Relaxed structures from a DFT study of an ordered monolayer of the phosphonic acid C12H27O3P (R-PO(OH)2 → RPO3H* + ½ H2, R = dodecyl) on bare Rh(111)

They can include metastable forms, forms that only their symmetry keeps from distorting, and reference structures, such as a clean host or a free molecule. Many lattices were held, and may come from another functional. Learned potentials proposed many of the starting structures, and made any amorphous part.

A slab (24 C, 52 H, 6 O, 2 P and 28 Rh atoms), relaxed in rev-vdW-DF2 with the first 14 atoms held:
112
Lattice="-6.6964 -6.9591 0 4.0178 -2.3197 0 0 0 42" pbc="T T F"
Rh -2.678 -7.732 1
Rh -4.018 -5.413 1
Rh -1.339 -5.413 1
Rh -2.679 -3.093 1
Rh 0 -3.093 1
Rh 2.679 -3.093 1
Rh 1.339 -0.773 1
Rh -5.357 -6.186 3.187
Rh -2.678 -6.186 3.187
Rh 0 -6.186 3.187
Rh -1.339 -3.866 3.187
Rh 1.339 -3.866 3.187
Rh 0 -1.546 3.187
Rh 2.679 -1.546 3.187
Rh 0 -4.643 5.343
Rh -1.337 -2.318 5.333
Rh -2.677 -9.275 5.365
Rh -4.02 -6.956 5.383
Rh -1.331 -6.954 5.395
Rh -2.68 -4.647 5.364
Rh 1.349 -2.314 5.371
Rh -2.675 -7.737 7.506
Rh -2.676 -3.085 7.491
Rh -0.007 -3.111 7.477
Rh 2.656 -3.122 7.533
Rh -4.019 -5.425 7.595
Rh -1.323 -5.404 7.575
Rh 1.34 -0.784 7.571
O 2.676 -3.484 9.589
O -3.85 -5.564 9.699
O -1.296 -5.127 9.712
O 1.222 -0.843 9.703
H -3.974 -7.977 10.239
H 0.148 -5.388 10.226
P -0.152 -0.566 10.338
P -2.666 -4.891 10.392
O -3.03 -8.27 10.494
O -2.914 -3.326 10.491
H 0.225 -2.315 11.87
H -2.435 -6.594 12.006
C -0.107 -1.267 12
C -2.525 -5.497 12.09
H -0.408 -5.065 12.309
H -1.146 -1.301 12.377
H -4.906 -7.283 12.47
H -3.484 -5.277 12.594
C -1.343 -4.912 12.875
H -1.465 -3.818 12.977
C 0.816 -0.508 12.959
H -2.295 -8.791 13.17
H 1.528 -2.235 14.045
H -1.153 -6.648 14.156
C -1.185 -5.545 14.26
C 1.055 -1.258 14.269
H 0.961 -5.31 14.359
H -3.833 -7.122 14.715
H 0.085 -1.491 14.752
H -2.075 -5.323 14.879
C 0.077 -5.071 14.982
H 0.059 -3.967 15.066
C -4.755 -7.438 15.241
H -5.27 -6.504 15.543
H 2.848 -2.204 16.175
H -3.76 -4.464 16.299
C 0.26 -5.678 16.373
H -1.602 -3.17 16.436
C -4.367 -8.234 16.487
H -2.583 -7.082 16.893
H -0.611 -5.415 17.006
H 1.414 -1.602 17.02
H 1.55 -4.112 17.122
C -2.474 -2.898 17.064
C -3.468 -7.454 17.446
H -4.004 -6.553 17.804
H -6.49 -6.863 18.278
H -2.3 -4.583 18.414
C -2.289 -3.476 18.466
H -0.131 -3.297 18.527
C -3 -8.279 18.643
H -1.212 -7.121 19.023
H 0.86 -5.516 19.094
C -1.003 -3.013 19.15
H -0.991 -1.906 19.197
H 2.815 -1.69 19.204
C -2.082 -7.508 19.591
H -2.615 -6.617 19.976
H -5.07 -6.92 20.379
H -0.835 -4.687 20.512
C -0.827 -3.58 20.558
H 1.329 -3.388 20.635
C -5.602 -6.029 20.766
H -3.81 -4.88 21.157
H -1.702 -3.299 21.176
H -2.455 -8.738 21.331
C 0.452 -3.112 21.253
H 0.457 -2.005 21.305
C -4.684 -5.264 21.719
H -1.197 -6.691 22.102
H -3.67 -6.998 22.511
H 0.628 -4.791 22.599
C 0.624 -3.688 22.659
H 2.791 -3.449 22.756
C -4.197 -6.107 22.898
H -2.395 -4.949 23.318
H -0.257 -3.421 23.272
C 1.897 -3.203 23.353
H -5.074 -6.489 23.455
H 1.881 -2.109 23.488
C -3.281 -5.336 23.849
H -3.806 -4.473 24.291
H 2.02 -3.662 24.346
H -2.926 -5.972 24.675

A slab (24 C, 52 H, 6 O, 2 P and 28 Rh atoms), relaxed in rev-vdW-DF2 with the first 14 atoms held:
112
Lattice="-6.6964 -6.9591 0 4.0178 -2.3197 0 0 0 42" pbc="T T F"
Rh -2.678 -7.732 1
Rh -4.018 -5.413 1
Rh -1.339 -5.413 1
Rh -2.679 -3.093 1
Rh 0 -3.093 1
Rh 2.679 -3.093 1
Rh 1.339 -0.773 1
Rh -5.357 -6.186 3.187
Rh -2.678 -6.186 3.187
Rh 0 -6.186 3.187
Rh -1.339 -3.866 3.187
Rh 1.339 -3.866 3.187
Rh 0 -1.546 3.187
Rh 2.679 -1.546 3.187
Rh -2.676 -4.64 5.349
Rh -2.681 -9.276 5.373
Rh -4.02 -6.961 5.361
Rh -1.34 -6.967 5.375
Rh -0.002 -4.634 5.357
Rh -1.338 -2.312 5.356
Rh 1.34 -2.326 5.378
Rh -5.355 -7.729 7.49
Rh -4.009 -5.411 7.528
Rh -1.32 -5.399 7.523
Rh -2.677 -3.092 7.482
Rh -2.684 -7.749 7.578
Rh 0.003 -3.096 7.557
Rh 2.685 -3.074 7.579
O -2.792 -7.664 9.733
O -3.832 -5.308 9.689
O -0.131 -3.127 9.698
O 2.842 -3.091 9.698
O -1.299 -5.597 9.805
H -0.578 -6.338 9.884
P -2.73 -6.231 10.22
H 0.725 -4.347 10.157
O -2.604 -2.772 10.339
P -1.13 -2.148 10.341
C -2.726 -6.118 12.016
C -0.629 -2.045 12.073
H 0.308 -1.461 12.051
H -4.871 -6.364 12.16
H -2.659 -5.037 12.243
H -1.797 -6.588 12.387
H -0.362 -3.074 12.37
H -3.948 -7.832 12.491
H 1.892 -2.892 12.621
C -3.961 -6.741 12.665
H 0.62 -5.017 12.908
C 2.4 -3.757 13.078
C 1.364 -4.72 13.673
H 2.985 -3.349 13.92
H -2.146 -3.335 13.984
H -6.184 -6.584 14.233
C -4.043 -6.44 14.162
H -4 -5.344 14.315
H 0.167 -3.161 14.589
H 1.343 -1.129 14.649
H -3.155 -6.856 14.678
C -5.318 -6.99 14.791
H -1.13 -5.312 14.912
C 0.673 -4.098 14.891
C -0.331 -4.996 15.612
H 1.452 -3.79 15.616
H 0.174 -5.925 15.939
H 3.071 -2.162 16.248
C -5.487 -6.663 16.272
H -1.428 -7.886 16.413
H -1.484 -3.389 16.492
H -0.134 -1.341 16.72
H -4.636 -7.078 16.846
C -0.952 -4.301 16.827
C -0.102 -0.24 16.845
H -2.729 -5.534 16.981
H -0.14 -3.947 17.492
C -1.91 -5.176 17.635
H -1.376 -6.083 17.979
H 1.542 -2.36 18.266
C 3.7 -2.207 18.314
H -2.963 -8.065 18.433
H -3.039 -3.545 18.505
C -2.503 -4.452 18.846
H 2.359 -3.839 18.786
H -6.173 -7.242 18.916
C 2.383 -2.736 18.881
H -4.276 -5.68 19.027
H -1.679 -4.092 19.493
C -3.45 -5.321 19.672
H -2.913 -6.228 20.01
H 0.002 -2.528 20.312
C 2.158 -2.342 20.341
H -4.523 -8.198 20.427
H -0.552 -6.011 20.558
C -4.035 -4.603 20.889
H 0.846 -3.983 20.856
C 0.854 -2.878 20.929
H 3.007 -2.705 20.952
H -1.796 -8.136 21.059
H -3.209 -4.251 21.538
C -4.984 -5.479 21.708
H -4.451 -6.395 22.022
H -1.536 -2.733 22.387
C 0.629 -2.464 22.384
H 0.603 -1.36 22.449
H -2.072 -6.173 22.656
C -1.53 -7.091 22.939
H -0.626 -4.151 22.957
C -0.655 -3.049 22.971
H 1.496 -2.783 22.991
H -2.231 -7.736 23.494
H -0.724 -6.8 23.632
H -0.812 -2.731 24.013

A slab (24 C, 52 H, 6 O, 2 P and 28 Rh atoms), relaxed in rev-vdW-DF2 with the first 14 atoms held:
112
Lattice="-6.6964 -6.9591 0 4.0178 -2.3197 0 0 0 42" pbc="T T F"
Rh -2.678 -7.732 1
Rh -4.018 -5.413 1
Rh -1.339 -5.413 1
Rh -2.679 -3.093 1
Rh 0 -3.093 1
Rh 2.679 -3.093 1
Rh 1.339 -0.773 1
Rh -5.357 -6.186 3.187
Rh -2.678 -6.186 3.187
Rh 0 -6.186 3.187
Rh -1.339 -3.866 3.187
Rh 1.339 -3.866 3.187
Rh 0 -1.546 3.187
Rh 2.679 -1.546 3.187
Rh -0.004 -4.641 5.343
Rh -1.339 -2.317 5.341
Rh 1.345 -2.314 5.348
Rh -2.68 -9.276 5.367
Rh -4.021 -6.953 5.382
Rh -1.343 -6.961 5.389
Rh -2.678 -4.65 5.382
Rh -2.675 -7.723 7.544
Rh -2.659 -3.08 7.51
Rh -0.008 -3.103 7.473
Rh 2.663 -3.117 7.528
Rh 1.316 -0.77 7.509
Rh -4.008 -5.396 7.58
Rh -1.312 -5.393 7.583
O 2.579 -3.077 9.624
O 1.204 -0.873 9.575
O -4.023 -5.377 9.805
O -1.06 -5.351 9.832
O -2.973 -7.73 9.88
H -3.244 -6.743 9.951
P 2.382 -1.662 10.14
H -1.869 -4.028 10.163
O -2.588 -3.311 10.257
P -0.01 -6.295 10.427
H -0.02 -1.92 11.59
C 2.119 -1.726 11.912
H 0.797 -3.435 11.986
C -0.245 -6.37 12.23
C 0.761 -2.359 12.238
H -4.544 -7.643 12.276
H -2.407 -6.458 12.252
H 2.95 -2.271 12.391
H -1.634 -8.021 12.47
H -0.133 -5.323 12.567
H -3.392 -4.593 12.643
C -1.56 -6.956 12.757
H -1.739 -2.233 13.463
C 0.41 -2.153 13.707
H -1.009 -3.773 13.918
H 0.453 -1.069 13.934
C -0.96 -2.684 14.108
H -3.868 -6.895 14.267
C -1.708 -6.796 14.279
H 1.186 -2.615 14.348
H -1.631 -5.722 14.536
H -3.087 -8.432 14.629
C -3.028 -7.345 14.829
H -0.856 -7.284 14.792
H 0.593 -4.803 15.417
C -1.266 -2.408 15.576
H -1.208 -1.316 15.758
H -2.679 -4.017 15.871
C -2.623 -2.924 16.041
H -5.41 -7.204 16.21
H -0.472 -2.852 16.206
C -3.25 -7.096 16.324
H -3.198 -6.009 16.526
H 2.057 -1.768 16.652
C -4.594 -7.634 16.824
H -2.427 -7.548 16.909
H -1.031 -5.041 17.385
C 1.127 -4.941 17.512
H 1.181 -3.846 17.672
H -0.263 -6.556 17.862
C -0.218 -5.46 18.009
H -2.079 -3.05 18.13
H -0.333 -0.5 18.166
C -4.868 -7.345 18.301
H -4.828 -6.252 18.474
H 0.44 -2.014 18.638
C 0.479 -0.918 18.791
H -4.057 -7.774 18.92
H -2.636 -5.266 19.362
C -0.479 -5.13 19.477
H -0.44 -4.032 19.614
H -1.845 -6.758 19.87
C -1.815 -5.658 19.993
H 0.343 -5.535 20.098
H 2.063 -3.057 20.156
C 0.206 -0.603 20.263
H -2.438 -8.785 20.412
H -1.163 -2.234 20.651
C 2.887 -3.454 20.779
H 1.026 -1.011 20.883
H -4.255 -5.492 21.351
C -2.083 -5.3 21.455
H -2.066 -4.2 21.562
H -3.422 -6.95 21.928
C -3.413 -5.849 21.967
H -1.256 -5.677 22.083
H 0.46 -3.343 22.165
C 2.628 -3.108 22.247
H 2.628 -2.009 22.364
H 1.318 -4.778 22.763
C 1.313 -3.676 22.779
H -0.548 -1.157 22.863
H -3.606 -5.55 23.009
H 1.125 -3.359 23.816

A slab (24 C, 52 H, 6 O, 2 P and 28 Rh atoms), relaxed in rev-vdW-DF2 with the first 14 atoms held:
112
Lattice="-6.6964 -6.9591 0 4.0178 -2.3197 0 0 0 42" pbc="T T F"
Rh -2.678 -7.732 1
Rh -4.018 -5.413 1
Rh -1.339 -5.413 1
Rh -2.679 -3.093 1
Rh 0 -3.093 1
Rh 2.679 -3.093 1
Rh 1.339 -0.773 1
Rh -5.357 -6.186 3.187
Rh -2.678 -6.186 3.187
Rh 0 -6.186 3.187
Rh -1.339 -3.866 3.187
Rh 1.339 -3.866 3.187
Rh 0 -1.546 3.187
Rh 2.679 -1.546 3.187
Rh -1.346 -2.323 5.348
Rh 1.336 -2.316 5.345
Rh -6.686 -6.956 5.357
Rh -4.012 -6.956 5.364
Rh -1.337 -6.949 5.391
Rh -2.679 -4.631 5.389
Rh -0.002 -4.639 5.362
Rh -2.662 -7.76 7.533
Rh -4.025 -5.413 7.542
Rh -0.01 -3.064 7.516
Rh 2.676 -3.096 7.465
Rh -1.344 -5.413 7.565
Rh -2.677 -3.073 7.563
Rh 1.327 -0.794 7.556
O -2.638 -7.9 9.632
O -2.764 -2.884 9.708
O -1.312 -5.203 9.767
O -0.06 -2.994 9.822
O 1.477 -0.928 9.797
O -3.875 -5.683 9.898
H -2.91 -5.343 9.949
H 0.693 -2.326 9.986
P -3.885 -7.273 10.232
P -0.01 -4.554 10.243
H 3.874 -2.373 11.919
C -3.721 -7.36 12.026
C 0.067 -4.547 12.052
H -2.997 -4.163 12.148
H -2.827 -6.756 12.268
H 0.943 -3.926 12.312
H -0.825 -4.019 12.436
H -4.585 -6.854 12.49
H -0.699 -6.528 12.516
H 2.191 -2.371 12.461
C 3.15 -1.829 12.555
C 0.221 -5.937 12.68
C -3.086 -8.792 14.012
H 0.54 -1.463 13.963
H -2.147 -8.208 14.088
C 0.56 -5.862 14.172
H -2.501 -5.48 14.237
H -2.535 -2.944 14.293
H -3.82 -8.248 14.637
H -1.122 -1.48 14.563
C -0.177 -0.905 14.598
H -0.231 -5.306 14.713
H -4.18 -5.497 14.778
C -3.244 -4.907 14.825
H 1.269 -2.814 16.038
C 0.336 -0.855 16.037
H -5.417 -7.233 16.063
H -1.814 -6.762 16.291
C -2.767 -4.819 16.274
H -1.829 -4.231 16.306
H -0.378 -2.793 16.677
H 3.64 -2.604 16.661
C 0.572 -2.227 16.669
H -3.46 -6.766 16.924
C -2.519 -6.183 16.919
H -3.499 -4.249 16.878
H 2.032 -4.106 18.127
C 1.12 -2.138 18.093
H 2.07 -1.569 18.082
C -1.971 -6.091 18.342
H -1.024 -5.517 18.328
H -5.055 -5.726 18.359
H 0.426 -1.543 18.717
H 0.397 -4.051 18.793
C 1.354 -3.496 18.755
H -2.669 -8.021 19.03
C -1.721 -7.45 18.994
H -2.667 -5.503 18.971
H 2.89 -2.837 20.125
C 1.927 -3.381 20.167
H -1.233 -3.052 20.234
C -1.142 -7.341 20.404
H -4.2 -4.472 20.358
H -4.268 -6.996 20.458
H 1.257 -2.752 20.784
H 1.167 -5.254 20.934
C -1.881 -2.407 20.861
H -1.812 -6.722 21.03
H -5.895 -6.918 21.138
C -4.934 -6.371 21.084
H -0.293 -1.767 22.173
H -0.493 -4.316 22.347
C -1.269 -2.277 22.257
H -3.368 -5.73 22.421
C -4.342 -6.249 22.488
H -3.526 -8.271 22.58
H 2.114 -3.935 22.873
C -1.089 -3.621 22.962
H -4.99 -5.597 23.103
C -4.159 -7.598 23.182
H -2.064 -4.099 23.151
H 1.569 -1.143 23.332
H -0.581 -3.508 23.932
H -3.686 -7.487 24.17

A slab (28 Rh atoms), relaxed in rev-vdW-DF2 with the first 14 atoms held:
28
Lattice="-6.6964 -6.9591 0 4.0178 -2.3197 0 0 0 42" pbc="T T F"
Rh -2.678 -7.732 1
Rh -4.018 -5.413 1
Rh -1.339 -5.413 1
Rh -2.679 -3.093 1
Rh 0 -3.093 1
Rh 2.679 -3.093 1
Rh 1.339 -0.773 1
Rh -5.357 -6.186 3.187
Rh -2.678 -6.186 3.187
Rh 0 -6.186 3.187
Rh -1.339 -3.866 3.187
Rh 1.339 -3.866 3.187
Rh 0 -1.546 3.187
Rh 2.679 -1.546 3.187
Rh -4.016 -6.96 5.354
Rh -1.337 -6.96 5.355
Rh -2.676 -4.641 5.354
Rh 0.002 -4.64 5.355
Rh -1.337 -2.321 5.354
Rh 1.342 -2.321 5.354
Rh 0.003 -0.001 5.354
Rh -5.358 -7.728 7.529
Rh -2.68 -7.729 7.528
Rh -4.019 -5.409 7.529
Rh -1.34 -5.409 7.528
Rh -2.68 -3.091 7.528
Rh -0.001 -3.089 7.528
Rh 2.678 -3.09 7.528

A slab (12 C, 26 H, 3 O, 1 P and 16 Rh atoms), relaxed in rev-vdW-DF2 with the first 8 atoms held:
58
Lattice="-2.6785 -4.6394 0 4.0178 -2.3197 0 0 0 42" pbc="T T F"
Rh 1.339 -5.413 1
Rh 0 -3.093 1
Rh 2.679 -3.093 1
Rh 1.339 -0.773 1
Rh -1.339 -3.866 3.187
Rh 1.339 -3.866 3.187
Rh 0 -1.547 3.187
Rh 2.679 -1.547 3.187
Rh 0 -4.645 5.353
Rh -1.336 -2.323 5.354
Rh 1.345 -2.321 5.367
Rh 0.005 -0.016 5.381
Rh 1.349 -5.411 7.486
Rh -0.003 -3.107 7.515
Rh 2.687 -3.109 7.544
Rh -1.324 -5.393 7.562
O -1.065 -5.388 9.67
O 2.529 -3.178 9.683
H -0.596 -2.02 10.149
O 0.115 -2.745 10.293
P 1.587 -2.131 10.317
H 1.472 -6.182 11.551
C 2.075 -2.012 12.046
H 0.52 -4.81 12.134
C 0.705 -5.887 12.293
H 2.16 -3.055 12.398
H 1.241 -1.555 12.607
H -0.839 -2.978 13.34
C 1.222 -6.151 13.711
H 0.17 -0.257 13.797
C -1.616 -2.955 14.131
H 2.064 -4.223 14.205
H 0.396 -6.013 14.436
H 0.878 -2.346 15.165
H -0.602 -4.405 15.377
C -1.001 -3.377 15.466
C 0.106 -2.443 15.954
H -0.309 -1.426 16.099
H -1.797 -3.431 16.235
H 2.619 -1.82 16.976
H 1.208 -3.915 17.094
C 0.769 -2.911 17.249
C 1.849 -1.957 17.761
H 1.406 -0.956 17.928
H -0.006 -3.04 18.031
H 1.691 -5.976 18.798
H 2.971 -3.434 18.877
C 2.521 -2.437 19.047
C 0.911 -6.118 19.573
H 0.462 -5.118 19.732
H 1.75 -2.586 19.828
H -0.597 -3.136 20.643
H 0.685 -0.623 20.709
C -2.449 -4.268 20.871
C -1.393 -3.293 21.391
H 2.182 -4.627 21.608
H 3.466 -2.094 21.641
H -0.917 -3.659 22.314

A slab (12 C, 26 H, 3 O, 1 P and 16 Rh atoms), relaxed in rev-vdW-DF2 with the first 8 atoms held:
58
Lattice="-2.6785 -4.6394 0 4.0178 -2.3197 0 0 0 42" pbc="T T F"
Rh 1.339 -5.413 1
Rh 0 -3.093 1
Rh 2.679 -3.093 1
Rh 1.339 -0.773 1
Rh -1.339 -3.866 3.187
Rh 1.339 -3.866 3.187
Rh 0 -1.547 3.187
Rh 2.679 -1.547 3.187
Rh 0.004 -4.642 5.355
Rh -1.332 -2.319 5.381
Rh 1.34 -2.327 5.357
Rh 0 -0.001 5.362
Rh 1.337 -5.429 7.539
Rh 0.001 -3.103 7.543
Rh 2.691 -3.076 7.548
Rh 1.338 -0.776 7.477
O 2.58 -2.962 9.666
O 0.013 -3.295 9.788
O 1.521 -5.3 9.866
H -1.515 -3.268 9.944
P 1.405 -3.729 10.253
H 3.361 -2.511 11.906
C 1.553 -3.684 12.066
H 1.927 -4.682 12.352
H 0.541 -3.596 12.501
C 2.511 -2.608 12.603
H 2.009 -1.621 12.608
H -1.814 -4.196 13.754
C 3.032 -2.958 13.998
H -0.543 -1.654 13.962
C 1.409 -6.623 14.519
H 0.964 -5.615 14.641
H 2.194 -3.023 14.72
H -0.126 -3.647 15.554
H 1.153 -1.112 15.702
C -1.968 -4.745 15.835
C -0.894 -3.783 16.342
H -1.34 -2.782 16.504
H -0.074 -0.223 16.609
H 1.619 -3.138 17.356
H 0.237 -5.25 17.461
C -0.215 -4.254 17.628
C 0.854 -3.29 18.143
H 0.4 -2.294 18.315
H -0.983 -4.402 18.414
H 3.374 -2.655 19.176
H 1.99 -4.761 19.25
C 1.534 -3.768 19.425
C 2.596 -2.803 19.952
H 2.14 -1.807 20.114
H 0.765 -3.926 20.208
H -1.591 -4.453 21.016
H -0.301 -1.946 21.084
C 3.258 -3.273 21.248
C -2.384 -4.615 21.767
H 1.188 -5.951 21.989
H 2.479 -3.422 22.019
H -1.903 -4.983 22.687

A slab (12 C, 26 H, 3 O, 1 P and 16 Rh atoms), relaxed in rev-vdW-DF2 with the first 8 atoms held:
58
Lattice="2.6785 4.6394 0 -5.3571 0 0 0 0 42" pbc="T T F"
Rh -2.679 1.546 1
Rh 0 1.546 1
Rh -1.339 3.866 1
Rh 1.339 3.866 1
Rh -4.018 0.773 3.187
Rh -1.339 0.773 3.187
Rh -2.679 3.093 3.187
Rh 0 3.093 3.187
Rh -2.678 0.002 5.368
Rh -4.013 2.322 5.366
Rh -1.339 2.333 5.363
Rh 2.668 4.639 5.375
Rh -0.001 1.549 7.488
Rh -2.66 1.553 7.525
Rh -1.354 3.873 7.545
Rh 1.34 3.855 7.588
O -1.416 4.094 9.636
O 1.161 3.738 9.82
O -2.46 1.436 9.966
H -3.172 2.124 10.102
P -0.088 4.5 10.263
H -4.908 0.757 11.82
C -0.337 4.358 12.047
H -0.662 3.313 12.202
C -4.089 0.692 12.562
H -3.656 1.708 12.644
H 0.625 4.487 12.572
H -1.069 1.52 13.713
H -2.496 3.923 13.782
C -4.674 0.264 13.91
C -0.313 1.27 14.484
H -3.859 0.092 14.64
H 0.209 2.222 14.708
H -2.745 2.071 15.528
H 1.118 4.465 15.497
C -1.029 0.768 15.737
C -2.024 1.775 16.315
H -0.283 0.501 16.51
H -1.488 2.703 16.595
H -3.331 0.32 17.238
H 0.864 2.564 17.326
C -2.789 1.243 17.526
C -3.78 2.248 18.112
H -2.071 0.935 18.31
H -3.237 3.167 18.411
H 0.254 0.791 19.011
H -0.903 3.028 19.135
C 0.802 1.706 19.313
C -0.18 2.712 19.912
H -3.841 1.381 20.094
H 0.368 3.63 20.202
H -1.49 1.262 20.835
H -2.652 3.518 20.972
C -0.938 2.177 21.126
C -1.909 3.196 21.72
H -0.212 1.859 21.896
H -1.376 4.099 22.061
H -2.456 2.785 22.582

A slab (16 Rh atoms), relaxed in rev-vdW-DF2 with the first 8 atoms held:
16
Lattice="2.6785 4.6394 0 -5.3571 0 0 0 0 42" pbc="T T F"
Rh -2.679 1.546 1
Rh 0 1.546 1
Rh -1.339 3.866 1
Rh 1.339 3.866 1
Rh -4.018 0.773 3.187
Rh -1.339 0.773 3.187
Rh -2.678 3.093 3.187
Rh 0 3.093 3.187
Rh -1.342 2.317 5.366
Rh 1.337 2.317 5.365
Rh -2.678 4.639 5.364
Rh -0.002 4.637 5.363
Rh -2.678 1.547 7.533
Rh -0.002 1.547 7.534
Rh -1.34 3.868 7.534
Rh 1.34 3.864 7.529

A slab (12 C, 26 H, 3 O, 1 P and 16 Rh atoms), relaxed in rev-vdW-DF2 with the first 8 atoms held:
58
Lattice="-2.6785 -4.6394 0 4.0178 -2.3197 0 0 0 42" pbc="T T F"
Rh 1.339 -5.413 1
Rh 0 -3.093 1
Rh 2.679 -3.093 1
Rh 1.339 -0.773 1
Rh -1.339 -3.866 3.187
Rh 1.339 -3.866 3.187
Rh 0 -1.547 3.187
Rh 2.679 -1.547 3.187
Rh 1.341 -2.324 5.35
Rh -2.674 -4.64 5.355
Rh 0.008 -4.639 5.368
Rh -1.333 -2.333 5.384
Rh 2.693 -3.087 7.491
Rh 1.342 -0.782 7.503
Rh 1.347 -5.428 7.561
Rh 0.019 -3.072 7.563
O 1.216 -5.471 9.696
O 0.345 -3.023 9.651
H -1.829 -4.241 10.255
P 0.36 -4.373 10.373
O -1.12 -4.927 10.531
H 2.01 -3.56 11.809
C 1.104 -4.159 12.01
H 1.443 -5.161 12.327
H -0.225 -2.6 12.749
H -1.529 -4.752 12.93
C 0.253 -3.525 13.118
C -0.789 -4.481 13.705
H 0.936 -3.204 13.928
H -0.288 -5.432 13.974
H 2.048 -5.276 14.705
H 3.382 -2.771 14.672
C -1.505 -3.933 14.939
C 0.108 -0.253 15.471
H -0.764 -3.727 15.737
H 0.575 -1.233 15.689
H 1.6 -3.231 16.447
H 0.256 -5.729 16.51
C 3.406 -2.07 16.721
C 2.349 -3.044 17.243
H 2.821 -4.025 17.444
H 1.473 -6.516 17.519
H -0.182 -3.694 18.22
H 1.172 -1.57 18.31
C 1.637 -2.556 18.505
C 0.574 -3.53 19.014
H 1.038 -4.519 19.192
H 2.386 -2.382 19.302
H -1.95 -4.189 19.988
H -0.596 -2.076 20.119
C -0.129 -3.066 20.29
C -1.191 -4.051 20.782
H -0.726 -5.044 20.928
H 0.624 -2.908 21.088
H 1.662 -4.944 21.955
C -1.872 -3.608 22.076
H 1.372 -6.646 22.395
H -1.141 -3.519 22.897

A slab (16 Rh atoms), relaxed in rev-vdW-DF2 with the first 8 atoms held:
16
Lattice="-2.6785 -4.6394 0 4.0178 -2.3197 0 0 0 42" pbc="T T F"
Rh 1.339 -5.413 1
Rh 0 -3.093 1
Rh 2.679 -3.093 1
Rh 1.339 -0.773 1
Rh -1.339 -3.866 3.187
Rh 1.339 -3.866 3.187
Rh 0 -1.547 3.187
Rh 2.679 -1.547 3.187
Rh 0.007 -4.643 5.356
Rh -1.332 -2.323 5.355
Rh 1.347 -2.324 5.356
Rh 0.007 -0.004 5.355
Rh 1.35 -5.418 7.524
Rh 0.01 -3.099 7.523
Rh 2.689 -3.098 7.524
Rh 1.35 -0.779 7.525

A slab (12 C, 26 H, 3 O, 1 P and 20 Rh atoms), relaxed in rev-vdW-DF2 with the first 10 atoms held:
62
Lattice="-5.3571 -4.6394 0 4.0178 -2.3197 0 0 0 42" pbc="T T F"
Rh -1.339 -5.413 1
Rh -2.679 -3.093 1
Rh 0 -3.093 1
Rh 2.679 -3.093 1
Rh 1.339 -0.773 1
Rh -4.018 -3.866 3.187
Rh -1.339 -3.866 3.187
Rh 1.339 -3.866 3.187
Rh 0 -1.547 3.187
Rh 2.679 -1.547 3.187
Rh -0.004 -4.641 5.339
Rh -2.684 -4.646 5.351
Rh -1.337 -2.315 5.357
Rh 1.343 -2.317 5.37
Rh -0.002 -0.016 5.393
Rh -1.32 -5.392 7.504
Rh -2.675 -3.088 7.503
Rh -0.01 -3.113 7.512
Rh -4.006 -5.387 7.574
Rh 2.681 -3.108 7.58
O -3.682 -5.343 9.656
O 2.535 -3.152 9.714
H -0.509 -1.918 10.292
P 1.683 -2.05 10.39
O 0.202 -2.602 10.565
H -0.924 -6.249 11.351
H -1.742 -4.712 11.622
C -1.625 -5.731 12.032
C 2.371 -1.806 12.035
H 2.452 -2.809 12.493
H 1.63 -1.242 12.631
H -2.99 -3.081 12.852
H 0.167 -3.895 13.184
C -1.041 -5.67 13.445
C 0.296 -4.934 13.542
H -4.936 -4.381 13.836
H -1.771 -5.183 14.122
H -1.088 -2.306 14.431
H 2.047 -3.138 14.809
C 0.854 -4.935 14.968
C -1.838 -1.872 15.123
H -3.037 -3.662 15.309
H 0.105 -4.487 15.651
H 0.788 -1.573 16.029
H 3.903 -2.412 16.377
C -1.289 -1.901 16.55
C 0.027 -1.139 16.71
H -1.15 -2.951 16.87
H 1.974 -3.793 17.239
H -2.715 -5.431 17.62
H -3.637 -3.96 17.949
C 0.569 -1.142 18.14
C -3.483 -5.001 18.294
H 0.722 -2.187 18.476
H -0.194 -0.715 18.82
H -0.859 -4.595 19.202
H -1.796 -3.132 19.579
C -2.943 -4.983 19.725
C -1.645 -4.187 19.861
H -2.784 -6.023 20.067
H -3.712 -4.557 20.397
H -1.26 -4.207 20.892

A slab (12 C, 26 H, 3 O, 1 P and 20 Rh atoms), relaxed in rev-vdW-DF2 with the first 10 atoms held:
62
Lattice="-5.3571 -4.6394 0 4.0178 -2.3197 0 0 0 42" pbc="T T F"
Rh -1.339 -5.413 1
Rh -2.679 -3.093 1
Rh 0 -3.093 1
Rh 2.679 -3.093 1
Rh 1.339 -0.773 1
Rh -4.018 -3.866 3.187
Rh -1.339 -3.866 3.187
Rh 1.339 -3.866 3.187
Rh 0 -1.547 3.187
Rh 2.679 -1.547 3.187
Rh -1.347 -2.326 5.35
Rh 1.334 -2.316 5.345
Rh -0.002 -4.655 5.386
Rh -5.355 -4.637 5.358
Rh -2.678 -4.638 5.371
Rh -1.334 -5.419 7.547
Rh 0.013 -3.078 7.5
Rh 2.675 -3.1 7.491
Rh 1.324 -0.798 7.541
Rh -2.664 -3.062 7.588
O -1.518 -5.529 9.685
O -2.465 -3.112 9.745
O -3.99 -5.182 10.015
H -4.709 -4.445 10.007
P -2.535 -4.537 10.28
H -0.157 -4.249 11.774
C -2.299 -4.593 12.061
H -1.057 -1.961 12.148
H -2.448 -5.658 12.316
H -3.121 -4.038 12.542
C -0.927 -4.094 12.552
C -0.915 -2.635 13.014
H 1.236 -2.387 13.063
H -0.631 -4.722 13.412
H -5.068 -4.775 13.648
H -1.773 -2.466 13.694
C 0.379 -2.298 13.758
C 0.387 -0.922 14.422
H 0.545 -3.064 14.541
H -2.814 -5.433 14.631
H -0.507 -0.824 15.069
H 0.205 -5.472 15.156
C -3.714 -5.309 15.26
C -3.68 -3.936 15.927
H -1.527 -3.728 16.003
H 1.715 -1.454 16.039
H -0.529 -6.154 16.607
H 1.458 -3.82 16.578
C -2.388 -3.649 16.695
C -2.385 -2.271 17.355
H -0.234 -2.014 17.412
H -2.231 -4.428 17.466
H 2.72 -2.117 17.932
H 0.775 -4.517 18.05
C -1.095 -1.936 18.105
C 2.899 -2.861 18.731
H -4.317 -4.869 18.82
H -0.919 -2.693 18.894
H 2.032 -2.784 19.412
C 0.16 -0.18 19.483
H -1.229 -6.119 19.897
H 0.339 -0.871 20.322
